Relaxed structures from a DFT study of Mo on Ru's site at the intrinsic stacking fault on (111) in Ru (Fm-3m)

They can include metastable forms, forms that only their symmetry keeps from distorting, and reference structures, such as a clean host or a free molecule. Many lattices were held, and may come from another functional. Learned potentials proposed many of the starting structures, and made any amorphous part.

A periodic cell with the fault and a point defect at one site (1 Mo and 131 Ru atoms), relaxed in r2SCAN:
132
Lattice="8.0307 -4.6366 0 0 9.2731 0 0 0 23.9451" pbc="T T T"
Ru 4.016 -2.318 0.043
Ru 6.692 -2.318 0.044
Ru -0.001 0 0.044
Ru 2.678 0 0.044
Ru 5.354 0 0.043
Ru 1.338 2.319 0.044
Ru 4.016 2.319 0.044
Ru 6.692 2.318 0.043
Ru 0 4.637 0.043
Ru 2.677 4.637 0.043
Ru 5.354 4.636 0.043
Ru 1.338 6.954 0.044
Ru 5.354 -3.092 2.229
Ru 1.338 -0.772 2.227
Ru 4.013 -0.772 2.224
Ru 6.693 -0.772 2.229
Ru 0.001 1.545 2.227
Ru 2.676 1.545 2.227
Ru 5.354 1.545 2.229
Ru 1.338 3.861 2.224
Ru 4.015 3.864 2.229
Ru 6.694 3.865 2.224
Ru -0.001 6.183 2.229
Ru 2.678 6.183 2.229
Ru 6.691 -3.864 4.414
Ru 2.678 -1.547 4.414
Ru 5.356 -1.546 4.421
Ru 1.338 0.773 4.418
Ru 4.017 0.773 4.414
Ru 6.692 0.773 4.42
Ru -0.001 3.092 4.414
Ru 2.677 3.092 4.414
Ru 5.352 3.09 4.421
Ru 1.338 5.411 4.421
Ru 4.015 5.409 4.42
Ru -0.001 7.727 4.414
Ru 4.014 -2.318 6.588
Ru 6.688 -2.316 6.584
Ru 0.003 0.002 6.59
Ru 2.674 0.002 6.59
Ru 5.353 0.001 6.588
Ru 1.338 2.315 6.59
Ru 4.019 2.321 6.584
Ru 6.694 2.319 6.588
Ru 0 4.635 6.588
Ru 2.677 4.635 6.588
Ru 5.355 4.638 6.588
Ru 1.338 6.95 6.584
Ru 5.354 -3.088 8.801
Ru 8.018 -3.084 8.784
Ru 4.01 -0.77 8.798
Ru 6.69 -0.775 8.801
Ru 5.353 1.549 8.801
Ru 2.689 1.553 8.784
Ru 1.338 3.858 8.798
Ru 4.018 3.862 8.801
Ru 6.697 3.867 8.798
Ru 0.003 6.181 8.801
Ru 2.674 6.181 8.801
Ru 1.338 8.486 8.784
Ru 2.686 -1.551 10.962
Ru 5.354 -1.545 10.964
Mo 1.338 0.773 10.966
Ru 4.024 0.768 10.962
Ru 6.692 0.773 10.963
Ru 0 3.101 10.962
Ru 2.677 3.101 10.962
Ru 5.354 3.091 10.964
Ru 8.022 3.086 10.962
Ru 1.338 5.409 10.964
Ru 4.015 5.409 10.963
Ru 6.683 5.404 10.962
Ru 5.354 -3.09 13.073
Ru 8.022 -3.086 13.076
Ru 4.012 -0.771 13.072
Ru 6.691 -0.774 13.073
Ru 5.354 1.547 13.073
Ru 2.686 1.551 13.076
Ru 1.338 3.86 13.072
Ru 4.016 3.863 13.073
Ru 6.695 3.865 13.072
Ru 0.001 6.182 13.073
Ru 2.676 6.182 13.073
Ru 1.338 8.49 13.076
Ru 5.353 -1.545 15.233
Ru 8.03 -1.541 15.247
Ru 1.338 0.773 15.214
Ru 4.02 0.771 15.247
Ru 6.692 0.773 15.235
Ru 2.678 3.096 15.247
Ru 5.355 3.092 15.233
Ru 8.027 3.088 15.247
Ru 1.338 5.408 15.233
Ru 4.015 5.409 15.235
Ru 6.688 5.408 15.247
Ru 2.68 7.724 15.247
Ru 6.694 -2.319 17.444
Ru 0.002 0.001 17.446
Ru 2.674 0.001 17.446
Ru 5.353 0.001 17.443
Ru 8.03 -0.001 17.443
Ru 1.338 2.315 17.446
Ru 4.014 2.317 17.444
Ru 6.694 2.318 17.443
Ru 2.678 4.635 17.443
Ru 5.354 4.638 17.443
Ru 1.338 6.957 17.444
Ru 4.014 6.954 17.443
Ru 5.354 -3.091 19.617
Ru 1.338 -0.773 19.616
Ru 4.015 -0.773 19.614
Ru 6.692 -0.773 19.617
Ru 0 1.545 19.616
Ru 2.677 1.545 19.616
Ru 5.354 1.546 19.617
Ru 1.338 3.864 19.614
Ru 4.016 3.864 19.617
Ru 6.692 3.864 19.614
Ru 0 6.182 19.617
Ru 2.677 6.182 19.617
Ru 6.693 -3.864 21.806
Ru 2.676 -1.545 21.806
Ru 5.354 -1.545 21.806
Ru 1.338 0.773 21.805
Ru 4.015 0.773 21.806
Ru 6.692 0.773 21.804
Ru 0 3.09 21.806
Ru 2.677 3.09 21.806
Ru 5.354 3.091 21.806
Ru 1.338 5.409 21.806
Ru 4.015 5.409 21.804
Ru 0 7.728 21.806

A periodic cell with the fault and a point defect at one site (1 Mo and 131 Ru atoms), relaxed in r2SCAN:
132
Lattice="8.0307 -4.6366 0 0 9.2731 0 0 0 23.9451" pbc="T T T"
Ru 4.016 -2.318 0.045
Ru 6.692 -2.319 0.045
Ru 0.002 0.001 0.04
Ru 2.677 0 0.044
Ru 5.352 0.001 0.04
Ru 1.338 2.318 0.044
Ru 4.016 2.318 0.044
Ru 6.693 2.318 0.045
Ru 0 4.637 0.045
Ru 2.677 4.635 0.04
Ru 5.353 4.637 0.045
Ru 1.338 6.955 0.045
Ru 5.354 -3.091 2.23
Ru 8.03 -3.092 2.225
Ru 4.017 -0.773 2.225
Ru 6.694 -0.774 2.233
Ru 2.677 1.546 2.229
Ru 5.355 1.545 2.225
Ru 1.339 3.865 2.225
Ru 4.015 3.865 2.225
Ru 6.691 3.863 2.233
Ru 0 6.182 2.23
Ru 2.677 6.184 2.233
Ru 1.337 8.5 2.225
Ru 6.693 -3.862 4.419
Ru 5.352 -1.546 4.419
Ru 8.024 -1.542 4.411
Ru 1.34 0.773 4.416
Ru 4.014 0.773 4.416
Ru 6.691 0.774 4.419
Ru 2.677 3.09 4.416
Ru 5.36 3.095 4.411
Ru 1.338 5.408 4.419
Ru 4.016 5.408 4.419
Ru 0.002 7.728 4.419
Ru 2.677 7.72 4.411
Ru 6.694 -2.315 6.591
Ru 0.005 0.003 6.594
Ru 2.677 -0.009 6.579
Ru 5.349 0.003 6.594
Ru 8.029 -0.004 6.591
Ru 1.33 2.323 6.579
Ru 4.023 2.323 6.579
Ru 6.69 2.322 6.591
Ru 2.677 4.631 6.594
Ru 5.356 4.633 6.591
Ru 1.343 6.955 6.591
Ru 4.011 6.955 6.591
Ru 5.354 -3.091 8.798
Ru 8.017 -3.094 8.802
Ru 4.025 -0.783 8.802
Ru 6.691 -0.772 8.803
Mo 2.677 1.546 8.782
Ru 5.367 1.543 8.802
Ru 1.334 3.877 8.802
Ru 4.02 3.877 8.802
Ru 6.693 3.864 8.803
Ru 0 6.182 8.798
Ru 2.677 6.181 8.803
Ru 1.329 8.49 8.802
Ru 6.692 -3.864 10.967
Ru 2.677 -1.543 10.96
Ru 5.354 -1.546 10.967
Ru 1.335 0.771 10.97
Ru 4.019 0.771 10.97
Ru 6.693 0.773 10.967
Ru 0.002 3.09 10.96
Ru 2.677 3.095 10.97
Ru 5.352 3.09 10.96
Ru 1.338 5.41 10.967
Ru 4.015 5.41 10.967
Ru 0 7.727 10.967
Ru 5.354 -3.091 13.074
Ru 8.028 -3.088 13.077
Ru 4.014 -0.776 13.077
Ru 6.692 -0.773 13.071
Ru 2.677 1.546 13.067
Ru 5.356 1.548 13.077
Ru 1.335 3.865 13.077
Ru 4.019 3.865 13.077
Ru 6.692 3.864 13.071
Ru 0 6.182 13.074
Ru 2.677 6.182 13.071
Ru 1.339 8.497 13.077
Ru 6.694 -3.865 15.238
Ru 2.677 -1.545 15.231
Ru 5.354 -1.544 15.238
Ru 1.335 0.771 15.235
Ru 4.019 0.771 15.235
Ru 6.691 0.772 15.238
Ru 0.001 3.091 15.231
Ru 2.677 3.095 15.235
Ru 5.353 3.091 15.231
Ru 1.34 5.408 15.238
Ru 4.014 5.408 15.238
Ru 0 7.73 15.238
Ru 4.016 -2.319 17.443
Ru 6.691 -2.318 17.443
Ru 0 0 17.441
Ru 2.677 0.001 17.441
Ru 5.353 0 17.441
Ru 1.339 2.318 17.441
Ru 4.014 2.318 17.441
Ru 6.694 2.318 17.443
Ru 0 4.638 17.443
Ru 2.677 4.636 17.441
Ru 5.354 4.638 17.443
Ru 1.338 6.954 17.443
Ru 5.354 -3.091 19.613
Ru 1.339 -0.773 19.616
Ru 4.015 -0.773 19.616
Ru 6.692 -0.773 19.615
Ru 0 1.546 19.616
Ru 2.677 1.546 19.611
Ru 5.354 1.546 19.616
Ru 1.338 3.863 19.616
Ru 4.016 3.863 19.616
Ru 6.692 3.864 19.615
Ru 0 6.182 19.613
Ru 2.677 6.182 19.615
Ru 6.692 -3.863 21.805
Ru 2.677 -1.546 21.804
Ru 5.354 -1.546 21.805
Ru 1.338 0.773 21.805
Ru 4.016 0.772 21.805
Ru 6.693 0.773 21.805
Ru -0.001 3.091 21.804
Ru 2.677 3.092 21.805
Ru 5.354 3.091 21.804
Ru 1.338 5.409 21.805
Ru 4.016 5.409 21.805
Ru 0 7.727 21.805

A periodic cell with the fault and a point defect at one site (1 Mo and 131 Ru atoms), relaxed in r2SCAN:
132
Lattice="8.0307 -4.6366 0 0 9.2731 0 0 0 23.9451" pbc="T T T"
Ru 4.017 -2.319 0.046
Ru 6.693 -2.317 0.04
Ru 0 0 0.042
Ru 2.678 -0.001 0.04
Ru 5.354 0 0.045
Ru 1.338 2.32 0.04
Ru 4.014 2.317 0.046
Ru 6.691 2.318 0.04
Ru 0 4.639 0.046
Ru 2.677 4.637 0.045
Ru 5.353 4.635 0.04
Ru 1.34 6.955 0.04
Ru 5.348 -3.088 2.221
Ru 1.338 -0.772 2.225
Ru 4.014 -0.771 2.226
Ru 6.692 -0.774 2.226
Ru 0 1.545 2.225
Ru 2.682 1.549 2.221
Ru 5.356 1.546 2.226
Ru 1.339 3.862 2.226
Ru 4.016 3.865 2.226
Ru 6.693 3.864 2.225
Ru 0 6.176 2.221
Ru 2.675 6.182 2.226
Ru 6.687 -3.861 4.404
Ru 2.672 -1.543 4.425
Ru 5.351 -1.545 4.418
Ru 1.344 0.776 4.404
Ru 4.017 0.775 4.418
Ru 6.693 0.771 4.418
Ru 0 3.085 4.425
Ru 2.679 3.091 4.418
Ru 5.359 3.094 4.425
Ru 1.337 5.407 4.418
Ru 4.014 5.411 4.418
Ru 0 7.721 4.404
Ru 4.016 -2.318 6.592
Ru 6.689 -2.308 6.593
Mo 0 0 6.588
Ru 2.687 -0.002 6.593
Ru 5.354 0 6.593
Ru 1.342 2.328 6.593
Ru 4.015 2.318 6.592
Ru 6.685 2.31 6.593
Ru 0 4.637 6.592
Ru 2.677 4.637 6.593
Ru 5.343 4.635 6.593
Ru 1.345 6.947 6.593
Ru 5.358 -3.093 8.801
Ru 1.345 -0.776 8.816
Ru 4.013 -0.775 8.803
Ru 6.695 -0.773 8.803
Ru 2.673 1.543 8.801
Ru 5.353 1.548 8.803
Ru 0 1.553 8.816
Ru 1.335 3.863 8.803
Ru 4.017 3.862 8.803
Ru 6.686 3.86 8.816
Ru 0 6.187 8.801
Ru 2.678 6.185 8.803
Ru 6.691 -3.863 10.969
Ru 2.679 -1.546 10.971
Ru 5.354 -1.546 10.965
Ru 1.34 0.774 10.969
Ru 4.015 0.772 10.965
Ru 6.692 0.773 10.965
Ru 0 3.093 10.971
Ru 2.676 3.091 10.965
Ru 5.352 3.09 10.971
Ru 1.339 5.41 10.965
Ru 4.016 5.409 10.965
Ru 0 7.726 10.969
Ru 5.354 -3.091 13.073
Ru 1.337 -0.772 13.075
Ru 4.017 -0.772 13.072
Ru 6.691 -0.772 13.072
Ru 0 1.544 13.075
Ru 2.677 1.545 13.073
Ru 5.354 1.544 13.072
Ru 1.339 3.865 13.072
Ru 4.014 3.864 13.072
Ru 6.693 3.864 13.075
Ru 0 6.182 13.073
Ru 2.677 6.181 13.072
Ru 6.691 -3.863 15.235
Ru 2.677 -1.546 15.234
Ru 5.353 -1.547 15.235
Ru 1.34 0.773 15.235
Ru 4.014 0.774 15.235
Ru 6.694 0.773 15.235
Ru 0 3.091 15.234
Ru 2.677 3.09 15.235
Ru 5.354 3.091 15.234
Ru 1.337 5.41 15.235
Ru 4.016 5.41 15.235
Ru 0 7.726 15.235
Ru 4.016 -2.318 17.441
Ru 6.692 -2.318 17.441
Ru 0 0 17.44
Ru 2.677 0 17.441
Ru 5.354 0 17.44
Ru 1.338 2.318 17.441
Ru 4.015 2.318 17.441
Ru 6.692 2.318 17.441
Ru 0 4.637 17.441
Ru 2.677 4.637 17.44
Ru 5.354 4.636 17.441
Ru 1.339 6.955 17.441
Ru 5.353 -3.091 19.612
Ru 1.339 -0.773 19.614
Ru 4.016 -0.773 19.613
Ru 6.692 -0.772 19.613
Ru 0 1.546 19.614
Ru 2.678 1.546 19.612
Ru 5.353 1.545 19.613
Ru 1.339 3.864 19.613
Ru 4.015 3.864 19.613
Ru 6.692 3.864 19.614
Ru 0 6.181 19.612
Ru 2.677 6.182 19.613
Ru 6.692 -3.864 21.802
Ru 2.676 -1.545 21.8
Ru 5.354 -1.545 21.804
Ru 1.338 0.773 21.802
Ru 4.016 0.772 21.804
Ru 6.692 0.773 21.804
Ru 0 3.09 21.8
Ru 2.677 3.091 21.804
Ru 5.355 3.092 21.8
Ru 1.339 5.409 21.804
Ru 4.015 5.409 21.804
Ru 0 7.728 21.802

A periodic cell with the fault and a point defect at one site (1 Mo and 131 Ru atoms), relaxed in r2SCAN:
132
Lattice="8.0307 -4.6366 0 0 9.2731 0 0 0 23.9451" pbc="T T T"
Ru 6.692 -2.316 0.042
Ru 0.005 0.003 0.047
Ru 2.677 -0.007 0.03
Ru 5.349 0.003 0.047
Ru 8.029 -0.001 0.042
Ru 1.332 2.322 0.03
Ru 4.021 2.322 0.03
Ru 6.692 2.32 0.042
Ru 2.677 4.63 0.047
Ru 5.356 4.635 0.042
Ru 1.34 6.954 0.042
Ru 4.013 6.954 0.042
Ru 5.354 -3.091 2.229
Ru 8.019 -3.091 2.229
Ru 4.022 -0.783 2.229
Ru 6.693 -0.773 2.23
Mo 2.677 1.546 2.228
Ru 5.365 1.545 2.229
Ru 1.333 3.874 2.229
Ru 4.021 3.874 2.229
Ru 6.692 3.864 2.23
Ru 0 6.182 2.229
Ru 2.677 6.183 2.23
Ru 1.332 8.491 2.229
Ru 2.677 -1.54 4.418
Ru 5.356 -1.544 4.422
Ru 1.333 0.769 4.433
Ru 4.021 0.769 4.433
Ru 6.692 0.77 4.422
Ru 0.005 3.088 4.418
Ru 2.677 3.098 4.433
Ru 5.349 3.088 4.418
Ru 8.029 3.093 4.422
Ru 1.341 5.41 4.422
Ru 4.013 5.41 4.422
Ru 6.693 5.407 4.422
Ru 4.016 -2.318 6.596
Ru 6.692 -2.319 6.596
Ru 2.677 0.002 6.598
Ru 5.359 -0.003 6.6
Ru 1.34 2.317 6.598
Ru 4.014 2.317 6.598
Ru 6.692 2.317 6.596
Ru 0.001 4.637 6.596
Ru 2.677 4.643 6.6
Ru 5.353 4.637 6.596
Ru 8.025 4.633 6.6
Ru 1.338 6.955 6.596
Ru 5.354 -3.091 8.8
Ru 8.03 -3.09 8.805
Ru 4.015 -0.774 8.805
Ru 6.69 -0.772 8.799
Ru 2.677 1.546 8.802
Ru 5.355 1.546 8.805
Ru 1.338 3.864 8.805
Ru 4.016 3.864 8.805
Ru 6.694 3.865 8.799
Ru 0 6.182 8.8
Ru 2.677 6.18 8.799
Ru 1.339 8.499 8.805
Ru 6.692 -3.864 10.963
Ru 2.677 -1.545 10.966
Ru 5.354 -1.546 10.963
Ru 1.338 0.773 10.965
Ru 4.015 0.773 10.965
Ru 6.693 0.773 10.963
Ru 0 3.091 10.966
Ru 2.677 3.091 10.965
Ru 5.353 3.091 10.966
Ru 1.338 5.41 10.963
Ru 4.016 5.41 10.963
Ru 0 7.727 10.963
Ru 5.354 -3.091 13.071
Ru 1.338 -0.773 13.072
Ru 4.016 -0.773 13.072
Ru 6.692 -0.773 13.071
Ru 0 1.545 13.072
Ru 2.677 1.546 13.072
Ru 5.354 1.545 13.072
Ru 1.339 3.864 13.072
Ru 4.015 3.864 13.072
Ru 6.693 3.864 13.071
Ru 0 6.182 13.071
Ru 2.677 6.182 13.071
Ru 6.692 -3.863 15.233
Ru 5.354 -1.546 15.233
Ru 8.03 -1.545 15.233
Ru 1.338 0.772 15.234
Ru 4.016 0.772 15.234
Ru 6.693 0.773 15.233
Ru 2.677 3.092 15.234
Ru 5.355 3.092 15.233
Ru 1.338 5.409 15.233
Ru 4.016 5.409 15.233
Ru 0 7.727 15.233
Ru 2.677 7.727 15.233
Ru 4.016 -2.318 17.44
Ru 6.692 -2.318 17.44
Ru 0.001 0 17.437
Ru 2.677 0 17.439
Ru 5.353 0 17.437
Ru 1.339 2.318 17.439
Ru 4.015 2.318 17.439
Ru 6.692 2.318 17.44
Ru 0 4.637 17.44
Ru 2.677 4.636 17.437
Ru 5.354 4.637 17.44
Ru 1.338 6.955 17.44
Ru 5.354 -3.091 19.615
Ru 8.03 -3.092 19.61
Ru 4.017 -0.773 19.61
Ru 6.694 -0.774 19.617
Ru 2.677 1.546 19.612
Ru 5.355 1.544 19.61
Ru 1.339 3.865 19.61
Ru 4.015 3.865 19.61
Ru 6.691 3.863 19.617
Ru 0 6.182 19.615
Ru 2.677 6.184 19.617
Ru 1.337 8.5 19.61
Ru 6.692 -3.862 21.801
Ru 5.353 -1.546 21.801
Ru 8.026 -1.543 21.797
Ru 1.34 0.774 21.8
Ru 4.014 0.774 21.8
Ru 6.693 0.774 21.801
Ru 2.677 3.089 21.8
Ru 5.359 3.094 21.797
Ru 1.337 5.409 21.801
Ru 4.017 5.409 21.801
Ru 0.001 7.727 21.801
Ru 2.677 7.722 21.797

A periodic cell with the fault and a point defect at one site (1 Mo and 131 Ru atoms), relaxed in r2SCAN:
132
Lattice="8.0307 -4.6366 0 0 9.2731 0 0 0 23.9451" pbc="T T T"
Ru 4.015 -2.318 0.044
Ru 6.687 -2.309 0.044
Mo 0 0 0.044
Ru 2.688 0 0.044
Ru 5.354 0 0.044
Ru 1.344 2.328 0.044
Ru 4.015 2.318 0.044
Ru 6.687 2.309 0.044
Ru 0 4.637 0.044
Ru 2.677 4.637 0.044
Ru 5.343 4.637 0.044
Ru 1.344 6.946 0.044
Ru 5.359 -3.094 2.227
Ru 1.345 -0.777 2.244
Ru 4.016 -0.775 2.232
Ru 6.694 -0.771 2.232
Ru 2.671 1.542 2.227
Ru 5.352 1.547 2.232
Ru 0 1.553 2.244
Ru 1.337 3.865 2.232
Ru 4.015 3.861 2.232
Ru 6.685 3.86 2.244
Ru 0 6.188 2.227
Ru 2.679 6.183 2.232
Ru 6.694 -3.865 4.425
Ru 2.682 -1.548 4.428
Ru 5.355 -1.545 4.423
Ru 1.337 0.772 4.425
Ru 4.015 0.771 4.423
Ru 6.691 0.774 4.423
Ru 0 3.096 4.428
Ru 2.676 3.092 4.423
Ru 5.349 3.088 4.428
Ru 1.34 5.41 4.423
Ru 4.015 5.408 4.423
Ru 0 7.729 4.425
Ru 4.014 -2.318 6.591
Ru 6.691 -2.318 6.598
Ru 0 0 6.596
Ru 2.678 0.001 6.598
Ru 5.354 0 6.593
Ru 1.34 2.318 6.598
Ru 4.016 2.319 6.591
Ru 6.693 2.317 6.598
Ru 0 4.635 6.591
Ru 2.677 4.637 6.593
Ru 5.353 4.638 6.598
Ru 1.338 6.953 6.598
Ru 5.356 -3.092 8.805
Ru 1.338 -0.773 8.803
Ru 4.015 -0.772 8.801
Ru 6.692 -0.773 8.801
Ru 0 1.545 8.803
Ru 2.675 1.544 8.805
Ru 5.354 1.545 8.801
Ru 1.339 3.863 8.801
Ru 4.015 3.864 8.801
Ru 6.692 3.864 8.803
Ru 0 6.184 8.805
Ru 2.676 6.182 8.801
Ru 6.692 -3.864 10.964
Ru 2.677 -1.546 10.964
Ru 5.354 -1.545 10.963
Ru 1.339 0.773 10.964
Ru 4.016 0.773 10.963
Ru 6.692 0.773 10.963
Ru 0 3.092 10.964
Ru 2.677 3.092 10.963
Ru 5.353 3.091 10.964
Ru 1.339 5.409 10.963
Ru 4.015 5.409 10.963
Ru 0 7.727 10.964
Ru 5.353 -3.091 13.07
Ru 1.339 -0.773 13.07
Ru 4.016 -0.773 13.07
Ru 6.692 -0.773 13.07
Ru 0 1.546 13.07
Ru 2.677 1.546 13.07
Ru 5.354 1.545 13.07
Ru 1.339 3.864 13.07
Ru 4.015 3.864 13.07
Ru 6.692 3.864 13.07
Ru 0 6.181 13.07
Ru 2.677 6.182 13.07
Ru 6.692 -3.864 15.231
Ru 2.675 -1.544 15.229
Ru 5.354 -1.545 15.233
Ru 1.338 0.773 15.231
Ru 4.015 0.772 15.233
Ru 6.692 0.773 15.233
Ru 0 3.089 15.229
Ru 2.676 3.091 15.233
Ru 5.356 3.092 15.229
Ru 1.339 5.41 15.233
Ru 4.015 5.409 15.233
Ru 0 7.728 15.231
Ru 4.016 -2.319 17.443
Ru 6.693 -2.317 17.436
Ru 0 0 17.438
Ru 2.678 -0.001 17.436
Ru 5.354 0 17.44
Ru 1.338 2.32 17.436
Ru 4.014 2.318 17.443
Ru 6.691 2.318 17.436
Ru 0 4.638 17.443
Ru 2.677 4.637 17.44
Ru 5.353 4.635 17.436
Ru 1.34 6.955 17.436
Ru 5.349 -3.088 19.606
Ru 1.337 -0.772 19.609
Ru 4.015 -0.771 19.611
Ru 6.691 -0.774 19.611
Ru 0 1.544 19.609
Ru 2.682 1.548 19.606
Ru 5.355 1.545 19.611
Ru 1.34 3.863 19.611
Ru 4.015 3.865 19.611
Ru 6.694 3.865 19.609
Ru 0 6.177 19.606
Ru 2.676 6.181 19.611
Ru 6.685 -3.86 21.79
Ru 2.671 -1.542 21.807
Ru 5.352 -1.547 21.802
Ru 1.345 0.777 21.79
Ru 4.016 0.775 21.802
Ru 6.694 0.771 21.802
Ru 0 3.085 21.807
Ru 2.679 3.09 21.802
Ru 5.359 3.094 21.807
Ru 1.337 5.408 21.802
Ru 4.015 5.412 21.802
Ru 0 7.72 21.79
